Relaxed surfaces of In3GaSb4 (I-42m)

Miller indices refer to the conventional cell with roughly a = 6.5 Å, c = 13.0 Å. A slab's termination, or an adsorbate's site, needn't be the most stable one. Unless it was free, the lattice is the bulk crystal's, which may come from another functional.

A (211) slab (4 Ga, 12 In and 16 Sb atoms), relaxed in r2SCAN+rVV10 with the first 12 atoms held:
32
Lattice="7.8516 0 0 -0.0208 12.0026 0 0 0 25.1752" pbc="T T F"
Sb 6.57 10.278 10.761
In 3.905 11.144 11.002
Sb 5.237 5.89 11.307
In 2.603 6.857 11.702
Sb 3.967 1.783 11.967
In 1.302 2.57 12.402
Sb 2.491 9.478 12.773
Ga 7.831 10.286 13.103
Sb 1.343 5.132 13.563
In 6.529 5.999 13.803
Sb 0.009 0.745 14.108
In 5.227 1.712 14.503
Sb 4.882 6.95 7.16
Sb 4.328 4.116 7.658
Ga 2.96 8.416 8.195
Sb 3.012 11.06 8.238
In 1.766 4.308 8.708
Sb 1.111 6.951 9.263
In 0.549 11.84 9.313
In 6.268 7.742 9.516
Sb 7.751 2.56 9.876
Ga 5.13 3.498 10.189
Sb 6.481 8.711 14.726
In 3.762 9.521 15.312
Sb 5.082 4.31 15.546
Ga 2.618 5.233 15.991
In 1.789 1.309 16.225
Sb 4.212 0.013 16.546
In 0.222 7.64 16.767
In 7.191 4.982 17.24
Sb 2.952 7.604 17.216
Sb 1.634 3.551 17.867

A (312) slab (6 Ga, 18 In and 24 Sb atoms), relaxed in r2SCAN+rVV10 with the first 16 atoms held:
48
Lattice="7.8516 0 0 -2.6449 17.3752 0 0 0 24.572" pbc="T T F"
Sb -1.281 12.325 11.04
Sb 5.115 7.943 11.14
Sb -0.012 16.485 11.051
Sb 3.967 3.527 11.22
In 0 0 11.597
In 1.302 4.344 11.597
Ga 2.603 8.688 11.597
In 3.905 13.031 11.597
Sb 1.343 6.795 12.975
Sb 2.613 10.955 12.986
Sb -0.112 2.414 13.076
Sb 3.946 15.373 13.155
Ga 5.227 3.158 13.532
In 6.529 7.502 13.532
In -0.021 11.846 13.532
In 1.281 16.189 13.532
Sb 4.362 6.66 6.98
Sb 5.1 9.457 6.966
Sb 2.344 0.764 7.051
Sb -0.937 15.289 7.134
Ga 0.383 2.013 8.236
In 1.855 6.578 8.18
In 2.967 10.768 8.209
In 4.35 15.355 8.213
Sb 0.055 4.554 8.998
Sb 2.489 13.422 9.1
Sb 6.35 0.503 9.193
Sb 1.13 9.018 9.374
In 6.273 9.927 9.549
In 3.625 1.246 9.577
In 5.162 5.575 9.562
Ga -0.126 14.32 9.555
Sb 3.893 1.3 14.772
Sb 5.202 5.398 14.994
Sb 6.254 9.948 14.978
Sb -0.027 14.221 15.114
In 2.459 6.162 15.533
Ga 5.288 14.995 15.476
In 1.267 1.988 15.59
In 3.517 10.986 15.718
Ga 0.462 9.282 16.299
In 5.678 0.814 16.913
In 6.481 3.704 17.03
In 2.03 15.258 17.016
Sb -2.24 17.106 17.062
Sb 2.666 8.614 17.209
Sb 4.139 13.292 17.183
Sb 1.408 4.239 17.319

A (116) slab (6 Ga, 18 In and 24 Sb atoms), relaxed in r2SCAN+rVV10 with the first 16 atoms held:
48
Lattice="9.0783 0 0 0 15.0492 0 0 0 24.5362" pbc="T T F"
Sb 2.375 14.327 11.035
Sb 6.704 14.327 11.035
Sb 0 6.946 11.093
Sb 4.539 6.755 11.182
In 2.27 2.037 11.569
In 6.809 2.037 11.569
Ga 0 9.562 11.569
In 4.539 9.562 11.569
Sb 4.539 2.839 13.025
Sb 2.164 10.22 12.967
Sb 6.914 10.22 12.967
Sb 0 2.648 13.115
In 0 5.455 13.501
Ga 4.539 5.455 13.501
In 2.27 12.979 13.501
In 6.809 12.979 13.501
Sb 3.084 7.372 6.986
Sb 5.974 7.413 6.956
Sb 5.32 14.853 7.116
Sb 8.237 15.016 7.074
Ga 8.838 2.229 8.232
In 4.58 2.263 8.197
In 2.398 9.778 8.183
In 6.659 9.821 8.155
Sb 2.075 3.342 9
Sb 6.841 3.619 9.171
Sb 9.073 10.853 9.181
Sb 4.523 11.239 9.219
In 2.311 6.248 9.534
In 6.766 6.451 9.543
In 9.041 13.766 9.551
Ga 4.592 13.912 9.554
Sb 6.727 6.107 14.877
Sb 2.353 6.243 14.854
Sb 0.017 13.892 14.91
Sb 4.52 13.615 15.011
Ga 9.062 1.499 15.543
In 6.828 8.856 15.538
In 4.546 1.354 15.55
In 2.261 9.065 15.566
Ga 5.505 11.787 16.639
In 3.066 4.258 16.716
In 8.201 11.859 16.659
In 5.923 4.209 16.811
Sb 2.127 1.693 17.101
Sb 6.943 1.662 17.132
Sb 4.555 9.453 17.149
Sb 0.006 9.292 17.225

A (312) slab (6 Ga, 18 In and 24 Sb atoms), relaxed in r2SCAN+rVV10 with the first 20 atoms held:
48
Lattice="7.8516 0 0 -2.6449 17.3752 0 0 0 25.9614" pbc="T T F"
Sb -1.281 12.325 11.04
Sb 5.115 7.943 11.14
Sb -0.012 16.485 11.051
Sb 3.967 3.527 11.22
In 0 0 11.597
In 1.302 4.344 11.597
Ga 2.603 8.688 11.597
In 3.905 13.031 11.597
Sb 1.343 6.795 12.975
Sb 2.613 10.955 12.986
Sb -0.112 2.414 13.076
Sb 3.946 15.373 13.155
Ga 5.227 3.158 13.532
In 6.529 7.502 13.532
In -0.021 11.846 13.532
In 1.281 16.189 13.532
Sb 3.967 1.266 14.911
Sb 5.237 5.425 14.921
Sb -0.133 14.259 15.011
Sb -1.281 9.843 15.09
Sb 2.773 2.364 7.132
Sb 3.688 5.115 7.068
Sb -1.261 14.158 7.239
In 5.161 11.757 8.131
Ga 0.474 2.525 8.322
In 1.715 6.65 8.339
In 4.373 15.37 8.35
Sb 6.609 0.652 9.085
Sb 1.628 9.341 9.128
Sb 2.584 13.349 9.072
Sb -0.217 4.849 9.222
In 3.813 1.272 9.581
In 4.922 5.563 9.602
In -1.163 9.759 9.637
Ga 0.002 14.176 9.599
In 3.848 10.584 15.505
Ga 5.21 15.198 15.523
In 1.324 2.038 15.586
In 2.498 6.416 15.574
In 6.016 1.469 16.839
In 6.845 4.198 16.859
Sb 4.38 13.02 16.904
Ga 0.332 10.072 17.116
In 1.439 13.307 17.221
Sb -2.278 17.187 17.195
Sb 1.7 4.321 17.312
Sb 2.608 8.772 17.304
Sb -0.789 12.029 18.524

A (101) slab (6 Ga, 18 In and 24 Sb atoms), relaxed in r2SCAN+rVV10 with the first 24 atoms held:
48
Lattice="6.4193 0 0 0 14.3312 0 0 0 31.5579" pbc="T T F"
In 3.21 4.29 12.1
In 0 11.456 12.1
Sb 4.889 2.157 12.909
Sb 1.679 9.322 12.909
In 0 7.154 13.535
In 3.21 14.32 13.535
Sb 1.53 4.919 14.293
Sb 4.74 12.085 14.293
Ga 0 2.853 14.97
Ga 3.21 10.018 14.97
Sb 1.53 0.786 15.646
Sb 4.74 7.951 15.646
In 3.21 5.717 16.404
In 0 12.882 16.404
Sb 4.889 3.548 17.03
Sb 1.679 10.714 17.03
In 3.21 1.415 17.839
In 0 8.581 17.839
Sb 1.679 6.447 18.649
Sb 4.889 13.613 18.649
In 0 4.279 19.274
In 3.21 11.444 19.274
Sb 1.53 2.044 20.033
Sb 4.74 9.21 20.033
Sb 4.293 5.758 7.37
Sb 4.865 0.683 8.227
Sb 2.013 7.446 8.295
In 3.569 3.215 8.405
In 1.507 10.569 8.402
Ga 6.361 5.887 9.19
Ga 3.664 13.105 9.606
Sb 4.967 10.777 9.719
Sb 1.325 3.7 9.981
In 6.321 1.36 10.584
In 3.243 8.62 10.644
Sb 4.907 6.473 11.343
Sb 1.673 13.589 11.277
Ga 0.007 0.01 20.73
Ga 3.117 7.196 20.779
Sb 4.521 5.007 21.311
Sb 1.714 12.353 21.549
In 0.395 9.841 21.848
In 3.12 2.677 22.267
In 0.352 5.33 22.94
In 4.589 12.279 22.88
Sb 5.315 0.984 23.011
Sb 1.868 7.751 23.082
Sb 0.911 2.808 24.143

A (116) slab (6 Ga, 18 In and 24 Sb atoms), relaxed in r2SCAN+rVV10 with the first 20 atoms held:
48
Lattice="9.0783 0 0 0 15.0492 0 0 0 25.9341" pbc="T T F"
Sb 2.375 14.327 11.035
Sb 6.704 14.327 11.035
Sb 0 6.946 11.093
Sb 4.539 6.755 11.182
In 2.27 2.037 11.569
In 6.809 2.037 11.569
Ga 0 9.562 11.569
In 4.539 9.562 11.569
Sb 4.539 2.839 13.025
Sb 2.164 10.22 12.967
Sb 6.914 10.22 12.967
Sb 0 2.648 13.115
In 0 5.455 13.501
Ga 4.539 5.455 13.501
In 2.27 12.979 13.501
In 6.809 12.979 13.501
Sb 2.375 6.112 14.899
Sb 6.704 6.112 14.899
Sb 4.539 13.59 15.047
Sb 0 13.78 14.957
Sb 2.654 7.619 7.064
Sb 5.336 14.783 7.211
Sb 8.255 14.957 7.218
In 5.235 8.356 8.036
In 4.574 2.194 8.269
Ga 8.813 2.192 8.321
In 1.952 9.971 8.431
Sb 2.069 3.338 9.02
Sb 4.493 10.998 9.059
Sb 6.812 3.67 9.166
Sb 8.514 10.751 9.214
In 2.278 6.25 9.521
In 6.833 6.531 9.507
In 9.047 13.521 9.641
Ga 4.607 13.691 9.592
In 4.44 1.339 15.447
Ga 0.013 1.302 15.493
In 6.845 8.989 15.551
In 2.312 9.11 15.596
In 1.621 4.111 16.684
In 7.802 4.229 16.809
Sb 6.833 1.441 17.013
In 8.539 12.106 17.119
Ga 5.195 12.173 17.098
Sb 2.162 1.48 17.153
Sb 0.014 9.38 17.277
Sb 4.626 9.615 17.25
Sb 6.752 13.851 18.501

A (310) slab (6 Ga, 18 In and 24 Sb atoms), relaxed in r2SCAN+rVV10 with the first 20 atoms held:
48
Lattice="12.0026 0 0 -5.1634 10.8352 0 0 0 26.5198" pbc="T T F"
In 0.852 3.251 11.23
Sb 7.757 4.507 11.183
In 4.271 8.668 11.23
Sb -0.985 10.025 11.277
Sb 8.563 0.344 12.151
In 5.136 4.334 12.245
Ga -3.447 9.752 12.245
Sb 0.06 5.711 12.339
Sb 0.904 1.256 13.213
In 6.001 0 13.26
In -2.582 5.418 13.26
Sb 4.165 6.774 13.307
Sb -3.453 7.929 14.181
In 10.286 1.084 14.275
Ga 1.703 6.501 14.275
Sb 5.21 2.461 14.369
Sb 0.891 8.841 15.243
In 2.568 2.167 15.29
Sb 9.314 3.524 15.337
In 5.988 7.585 15.29
Sb 6.141 4.931 7.336
Sb 6.835 2.12 7.913
Sb -1.664 7.222 7.955
In -1.191 4.632 8.348
In 1.516 0.315 8.713
Ga 4.052 5.718 8.726
Sb 2.778 8.009 8.886
In 7.788 6.481 9.168
Sb -0.974 2.089 9.266
In 4.578 1.255 9.375
Ga 8.381 2.155 10.16
Sb 3.354 3.637 10.165
In 0.221 7.584 10.171
Sb 6.948 9.008 10.221
Ga 6.919 3.348 16.313
Sb 1.745 4.755 16.367
In -1.868 8.58 16.422
Sb 5.225 10.011 16.377
In 2.53 10.379 16.938
In -1.02 4.498 17.368
Sb 6.612 5.783 17.406
Sb 2.487 0.401 17.564
Ga -0.143 0.783 17.848
In 4.095 2.825 18.405
Sb -2.722 6.628 18.364
Sb 7.417 1.801 18.529
In 3.693 5.93 18.684
Sb 10.285 2.344 19.233
